Relaxed crystal structures

PbNb5Se8 (C2/m), relaxed in r2SCAN:
{"group": "C2/m", "cell": {"a": 18.684, "b": 3.468, "c": 9.39, "beta": 103.36}, "sites": [["Pb", "2a", 0, 0, 0], ["Nb", "2d", 0, 0.5, 0.5], ["Nb", "4i", 0.1405, 0, 0.5017], ["Nb", "4i", 0.2128, 0, 0.8727], ["Se", "4i", 0.0692, 0, 0.698], ["Se", "4i", 0.2599, 0, 0.3399], ["Se", "4i", 0.3492, 0, 0.9921], ["Se", "4i", 0.4147, 0, 0.6898]]}

NbSnSb (Fmmm), relaxed in r2SCAN:
{"group": "Fmmm", "cell": {"a": 9.456, "b": 9.831, "c": 5.711}, "sites": [["Nb", "8f", 0.25, 0.25, 0.25], ["Sn", "8g", 0.1539, 0, 0], ["Sb", "8h", 0, 0.3507, 0]]}

La3NbSn2Sb3 (P63/mcm), relaxed in r2SCAN:
{"group": "P6_3/mcm", "cell": {"a": 9.59, "c": 6.307}, "sites": [["La", "6g", 0.6202, 0, 0.25], ["Nb", "2b", 0, 0, 0], ["Sb", "6g", 0.2546, 0, 0.25], ["Sn", "4d", "1/3", "2/3", 0]]}

Cs3NbSn5 (Cmcm), relaxed in r2SCAN:
{"group": "Cmcm", "cell": {"a": 18.041, "b": 14.111, "c": 5.862}, "sites": [["Nb", "4a", 0, 0, 0], ["Sn", "4c", 0, 0.1745, 0.25], ["Sn", "8g", 0.1551, 0.0578, 0.25], ["Sn", "8g", 0.1009, 0.8639, 0.25], ["Cs", "4c", 0, 0.6417, 0.25], ["Cs", "8g", 0.1899, 0.3351, 0.25]]}

Cs3NbSn3Sb2 (Cmcm), relaxed in r2SCAN:
{"group": "Cmcm", "cell": {"a": 17.233, "b": 15.238, "c": 5.767}, "sites": [["Nb", "4a", 0, 0, 0], ["Sn", "4c", 0, 0.1813, 0.25], ["Sb", "8g", 0.1423, 0.0661, 0.25], ["Sn", "8g", 0.0851, 0.8504, 0.25], ["Cs", "4c", 0, 0.6224, 0.25], ["Cs", "8g", 0.1974, 0.3432, 0.25]]}

Cs3NbIn2Sn3 (Cmcm), relaxed in r2SCAN:
{"group": "Cmcm", "cell": {"a": 17.934, "b": 14.412, "c": 5.778}, "sites": [["Nb", "4a", 0, 0, 0], ["Sn", "4c", 0, 0.1767, 0.25], ["In", "8g", 0.1575, 0.0654, 0.25], ["Sn", "8g", 0.0963, 0.8657, 0.25], ["Cs", "4c", 0, 0.64, 0.25], ["Cs", "8g", 0.1913, 0.3362, 0.25]]}

Cs3NbSn5 (Cmcm), relaxed in PBE:
{"group": "Cmcm", "cell": {"a": 18.192, "b": 14.244, "c": 5.884}, "sites": [["Nb", "4a", 0, 0, 0], ["Sn", "4c", 0, 0.1758, 0.25], ["Sn", "8g", 0.1539, 0.0582, 0.25], ["Sn", "8g", 0.099, 0.8626, 0.25], ["Cs", "4c", 0, 0.6392, 0.25], ["Cs", "8g", 0.191, 0.3371, 0.25]]}

Cs2NaNbSn5 (Cmcm), relaxed in PBE:
{"group": "Cmcm", "cell": {"a": 18.202, "b": 13.383, "c": 5.745}, "sites": [["Nb", "4a", 0, 0, 0], ["Sn", "4c", 0, 0.1936, 0.25], ["Sn", "8g", 0.1499, 0.0602, 0.25], ["Sn", "8g", 0.0956, 0.8463, 0.25], ["Na", "4c", 0, 0.6376, 0.25], ["Cs", "8g", 0.1849, 0.3531, 0.25]]}

Cs2NbSn5 (Cmcm), relaxed in r2SCAN:
{"group": "Cmcm", "cell": {"a": 17.523, "b": 13.719, "c": 5.688}, "sites": [["Nb", "4a", 0, 0, 0], ["Sn", "4c", 0, 0.1867, 0.25], ["Sn", "8g", 0.1548, 0.0554, 0.25], ["Sn", "8g", 0.096, 0.848, 0.25], ["Cs", "8g", 0.1793, 0.3484, 0.25]]}

Cs5Nb2Sn10 (Amm2), relaxed in r2SCAN:
{"group": "Amm2", "cell": {"a": 5.787, "b": 18.866, "c": 12.082}, "sites": [["Nb", "4c", 0.2501, 0, 0], ["Sn", "2a", 0, 0, 0.2116], ["Sn", "4d", 0, 0.1433, 0.0671], ["Sn", "4d", 0, 0.0953, 0.8371], ["Cs", "2a", 0, 0, 0.5593], ["Cs", "4d", 0, 0.1939, 0.3648], ["Sn", "2b", 0.5, 0, 0.7924], ["Sn", "4e", 0.5, 0.1435, 0.9462], ["Sn", "4e", 0.5, 0.0884, 0.1769], ["Cs", "4e", 0.5, 0.1965, 0.647]]}

Cs3NbPb2Sn3 (Cmcm), relaxed in PBE:
{"group": "Cmcm", "cell": {"a": 18.119, "b": 14.605, "c": 5.95}, "sites": [["Nb", "4a", 0, 0, 0], ["Sn", "4c", 0, 0.1718, 0.25], ["Pb", "8g", 0.1599, 0.06, 0.25], ["Sn", "8g", 0.0975, 0.8654, 0.25], ["Cs", "4c", 0, 0.6435, 0.25], ["Cs", "8g", 0.1877, 0.334, 0.25]]}

Cs2NbPb2Sn3 (Cmcm), relaxed in r2SCAN:
{"group": "Cmcm", "cell": {"a": 17.211, "b": 14.351, "c": 5.804}, "sites": [["Nb", "4a", 0, 0, 0], ["Sn", "4c", 0, 0.1767, 0.25], ["Pb", "8g", 0.1635, 0.0616, 0.25], ["Sn", "8g", 0.0964, 0.8585, 0.25], ["Cs", "8g", 0.1744, 0.3415, 0.25]]}

Cs2KNbSn5 (Cmcm), relaxed in PBE:
{"group": "Cmcm", "cell": {"a": 18.222, "b": 13.962, "c": 5.797}, "sites": [["Nb", "4a", 0, 0, 0], ["Sn", "4c", 0, 0.1824, 0.25], ["Sn", "8g", 0.152, 0.0587, 0.25], ["Sn", "8g", 0.0972, 0.8565, 0.25], ["K", "4c", 0, 0.6384, 0.25], ["Cs", "8g", 0.1887, 0.3434, 0.25]]}

Cs2KNbSn5 (Cmcm), relaxed in r2SCAN:
{"group": "Cmcm", "cell": {"a": 18.145, "b": 13.77, "c": 5.799}, "sites": [["Nb", "4a", 0, 0, 0], ["Sn", "4c", 0, 0.1806, 0.25], ["Sn", "8g", 0.1536, 0.0588, 0.25], ["Sn", "8g", 0.0999, 0.8591, 0.25], ["K", "4c", 0, 0.6471, 0.25], ["Cs", "8g", 0.188, 0.3421, 0.25]]}
